Relaxed structures: P-3m1 CaMg2As2(0001) on I4/mmm Rb2CaH4(001)

6 cells of CaMg2As2(0001) on 5 of Rb2CaH4(001), with [11-20] along [010]; the film is strained by +2.9% and −1.0% in the plane and −0.4% along its normal. The learned potential PET-MAD placed the film on the substrate, for up to three pairs of terminations. DFT then relaxed up to 6 Å on each side of the interface, with the rest of the substrate held and the rest of the film rigid, and the same atoms of each slab alone.

The interface (36 As, 33 Ca, 60 H, 36 Mg and 30 Rb atoms), relaxed in r2SCAN+rVV10:
195
Lattice="4.459 0 0 0 22.2951 0 0 0 53.76" pbc="T T F"
Rb 2.23 2.224 6.749
H 0 4.451 6.652
Rb 2.23 6.684 6.749
H 0 8.91 6.652
Rb 2.23 11.143 6.749
H 0 13.369 6.652
Rb 2.23 15.602 6.749
H 0 17.828 6.652
Rb 2.23 20.061 6.749
H 0 22.287 6.652
Ca 4.458 0.001 8.945
Ca 4.458 4.46 8.945
Ca 4.458 8.919 8.945
Ca 4.458 13.378 8.945
Ca 4.458 17.837 8.945
H 2.227 0.002 8.962
H 0.004 2.231 8.965
H 2.227 4.461 8.962
H 0.004 6.69 8.965
H 2.227 8.92 8.962
H 0.004 11.149 8.965
H 2.227 13.379 8.962
H 0.004 15.608 8.965
H 2.227 17.838 8.962
H 0.004 20.067 8.965
Rb 2.229 2.229 11.118
Rb 2.229 6.689 11.118
Rb 2.229 11.148 11.118
Rb 2.229 15.607 11.118
Rb 2.229 20.066 11.118
H 0 0 11.242
H 0 4.459 11.242
H 0 8.918 11.242
H 0 13.377 11.242
H 0 17.836 11.242
H 2.229 2.229 13.995
H 2.229 6.689 13.995
H 2.229 11.148 13.995
H 2.229 15.607 13.995
H 2.229 20.066 13.995
Rb 0 0 14.118
Rb 0 4.459 14.118
Rb 0 8.918 14.118
Rb 0 13.377 14.118
Rb 0 17.836 14.118
H 2.229 0 16.296
H 0 2.229 16.296
Ca 2.229 2.229 16.296
H 2.229 4.459 16.296
H 0 6.689 16.296
Ca 2.229 6.689 16.296
H 2.229 8.918 16.296
H 0 11.148 16.296
Ca 2.229 11.148 16.296
H 2.229 13.377 16.296
H 0 15.607 16.296
Ca 2.229 15.607 16.296
H 2.229 17.836 16.296
H 0 20.066 16.296
Ca 2.229 20.066 16.296
Rb 0 0 18.475
Rb 0 4.459 18.475
Rb 0 8.918 18.475
Rb 0 13.377 18.475
Rb 0 17.836 18.475
H 2.229 2.229 18.598
H 2.229 6.689 18.598
H 2.229 11.148 18.598
H 2.229 15.607 18.598
H 2.229 20.066 18.598
H 0 0 21.351
H 0 4.459 21.351
H 0 8.918 21.351
H 0 13.377 21.351
H 0 17.836 21.351
Rb 2.229 2.229 21.474
Rb 2.229 6.689 21.474
Rb 2.229 11.148 21.474
Rb 2.229 15.607 21.474
Rb 2.229 20.066 21.474
H 0.061 20.055 23.411
H 0.003 2.159 23.533
H 4.411 11.201 23.512
H 2.267 13.456 23.508
H 4.418 15.666 23.532
H 2.37 0.013 23.564
Ca 0.037 13.469 23.641
H 2.216 17.934 23.563
Ca 4.446 17.875 23.589
Ca 0.143 22.229 23.608
Ca 4.354 4.359 23.719
H 2.127 4.454 23.689
H 2.16 8.864 23.672
Ca 4.389 8.955 23.719
H 4.408 6.658 23.91
Rb 2.077 11.299 25.448
Rb 2.019 15.946 25.631
Rb 2.896 20.139 25.705
Rb 1.83 2.034 25.751
H 0.662 13.58 25.933
H 4.101 17.676 25.919
H 0.764 21.747 25.901
H 3.982 3.754 26.031
Rb 2.331 6.566 25.951
H 4.165 9.602 25.996
Mg 1.108 13.803 27.93
Mg 3.823 17.691 27.946
Mg 1.109 21.59 27.939
Mg 3.803 3.18 28.023
Mg 3.9 10.075 27.995
As 3.423 0.562 28.611
As 3.459 15.175 28.687
As 1.501 19.02 28.658
As 1.578 11.383 28.759
As 1.546 4.099 28.938
As 3.632 7.761 29.043
Mg 1.384 6.581 29.06
Ca 1.405 16.469 30.525
Ca 3.602 20.214 30.521
Ca 1.386 1.608 30.577
Ca 3.601 12.774 30.562
Ca 1.45 9.217 30.73
Ca 3.649 5.204 30.812
As 3.64 2.838 32.421
As 1.414 6.586 32.364
As 3.65 10.314 32.419
As 1.402 14.008 32.364
As 3.637 17.736 32.352
As 1.402 21.452 32.352
Mg 3.639 0.363 33.198
Mg 1.409 4.078 33.198
Mg 3.639 7.794 33.198
Mg 1.409 11.51 33.198
Mg 3.639 15.226 33.198
Mg 1.409 18.942 33.198
Mg 3.639 2.869 35.098
Mg 1.409 6.584 35.098
Mg 3.639 10.3 35.098
Mg 1.409 14.016 35.098
Mg 3.639 17.732 35.098
Mg 1.409 21.448 35.098
As 3.638 0.366 35.911
As 1.409 4.081 35.911
As 3.638 7.797 35.911
As 1.409 11.513 35.911
As 3.638 15.229 35.911
As 1.409 18.945 35.911
Ca 1.409 1.615 37.684
Ca 3.639 5.331 37.684
Ca 1.409 9.046 37.684
Ca 3.639 12.762 37.684
Ca 1.409 16.478 37.684
Ca 3.639 20.194 37.684
As 3.638 2.866 39.457
As 1.409 6.582 39.457
As 3.638 10.298 39.457
As 1.409 14.014 39.457
As 3.638 17.729 39.457
As 1.409 21.445 39.457
Mg 3.639 0.363 40.27
Mg 1.409 4.078 40.27
Mg 3.639 7.794 40.27
Mg 1.409 11.51 40.27
Mg 3.639 15.226 40.27
Mg 1.409 18.942 40.27
Mg 3.639 2.869 42.17
Mg 1.409 6.584 42.17
Mg 3.639 10.3 42.17
Mg 1.409 14.016 42.17
Mg 3.639 17.732 42.17
Mg 1.409 21.448 42.17
As 3.638 0.367 42.982
As 1.409 4.083 42.982
As 3.638 7.799 42.982
As 1.409 11.515 42.982
As 3.638 15.231 42.982
As 1.409 18.947 42.982
Ca 1.414 1.616 44.717
Ca 3.643 5.332 44.717
Ca 1.414 9.048 44.717
Ca 3.643 12.764 44.717
Ca 1.414 16.479 44.717
Ca 3.643 20.195 44.717
As 3.635 2.879 46.548
As 1.406 6.595 46.548
As 3.635 10.311 46.548
As 1.406 14.027 46.548
As 3.635 17.743 46.548
As 1.406 21.459 46.548
Mg 3.635 0.376 47.141
Mg 1.406 4.092 47.141
Mg 3.635 7.808 47.141
Mg 1.406 11.524 47.141
Mg 3.635 15.24 47.141
Mg 1.406 18.956 47.141

The strained slab of P-3m1 CaMg2As2(0001) alone (36 As, 18 Ca and 36 Mg atoms), relaxed in r2SCAN+rVV10:
90
Lattice="4.459 0 0 0 22.2951 0 0 0 32" pbc="T T F"
Mg 3.64 2.857 6.543
Mg 1.41 6.573 6.542
Mg 3.64 10.29 6.542
Mg 1.411 14.004 6.542
Mg 3.64 17.723 6.544
Mg 1.41 21.437 6.543
As 3.64 0.352 7.145
As 1.411 4.068 7.146
As 3.641 7.785 7.145
As 1.412 11.502 7.145
As 3.641 15.216 7.143
As 1.412 18.932 7.149
Ca 1.415 1.62 8.969
Ca 3.643 5.335 8.97
Ca 1.415 9.053 8.969
Ca 3.643 12.768 8.969
Ca 1.413 16.485 8.968
Ca 3.644 20.199 8.971
As 3.644 2.865 10.704
As 1.415 6.581 10.703
As 3.644 10.297 10.704
As 1.414 14.013 10.703
As 3.644 17.728 10.703
As 1.415 21.445 10.704
Mg 3.644 0.364 11.515
Mg 1.415 4.08 11.515
Mg 3.644 7.796 11.515
Mg 1.415 11.512 11.515
Mg 3.644 15.228 11.515
Mg 1.415 18.944 11.515
Mg 3.645 2.87 13.415
Mg 1.415 6.586 13.415
Mg 3.645 10.302 13.415
Mg 1.415 14.018 13.415
Mg 3.645 17.734 13.415
Mg 1.415 21.45 13.415
As 3.644 0.367 14.228
As 1.414 4.083 14.228
As 3.644 7.799 14.228
As 1.414 11.515 14.228
As 3.644 15.231 14.228
As 1.414 18.946 14.228
Ca 1.415 1.616 16.002
Ca 3.644 5.332 16.002
Ca 1.415 9.048 16.002
Ca 3.644 12.764 16.002
Ca 1.415 16.48 16.002
Ca 3.644 20.196 16.002
As 3.644 2.868 17.775
As 1.414 6.583 17.775
As 3.644 10.299 17.775
As 1.414 14.015 17.775
As 3.644 17.731 17.775
As 1.414 21.447 17.775
Mg 3.644 0.364 18.588
Mg 1.415 4.08 18.588
Mg 3.644 7.796 18.588
Mg 1.415 11.512 18.588
Mg 3.644 15.228 18.588
Mg 1.415 18.944 18.588
Mg 3.645 2.87 20.487
Mg 1.415 6.586 20.487
Mg 3.645 10.302 20.487
Mg 1.415 14.018 20.487
Mg 3.645 17.734 20.487
Mg 1.415 21.45 20.487
As 3.644 0.369 21.3
As 1.414 4.085 21.3
As 3.644 7.801 21.3
As 1.414 11.516 21.3
As 3.644 15.232 21.3
As 1.414 18.948 21.3
Ca 1.419 1.618 23.034
Ca 3.649 5.333 23.034
Ca 1.419 9.049 23.034
Ca 3.649 12.765 23.034
Ca 1.419 16.481 23.034
Ca 3.649 20.197 23.034
As 3.641 2.881 24.866
As 1.411 6.597 24.866
As 3.641 10.313 24.866
As 1.411 14.029 24.866
As 3.641 17.744 24.866
As 1.411 21.46 24.866
Mg 3.641 0.378 25.459
Mg 1.411 4.094 25.459
Mg 3.641 7.809 25.459
Mg 1.411 11.525 25.459
Mg 3.641 15.241 25.459
Mg 1.411 18.957 25.459
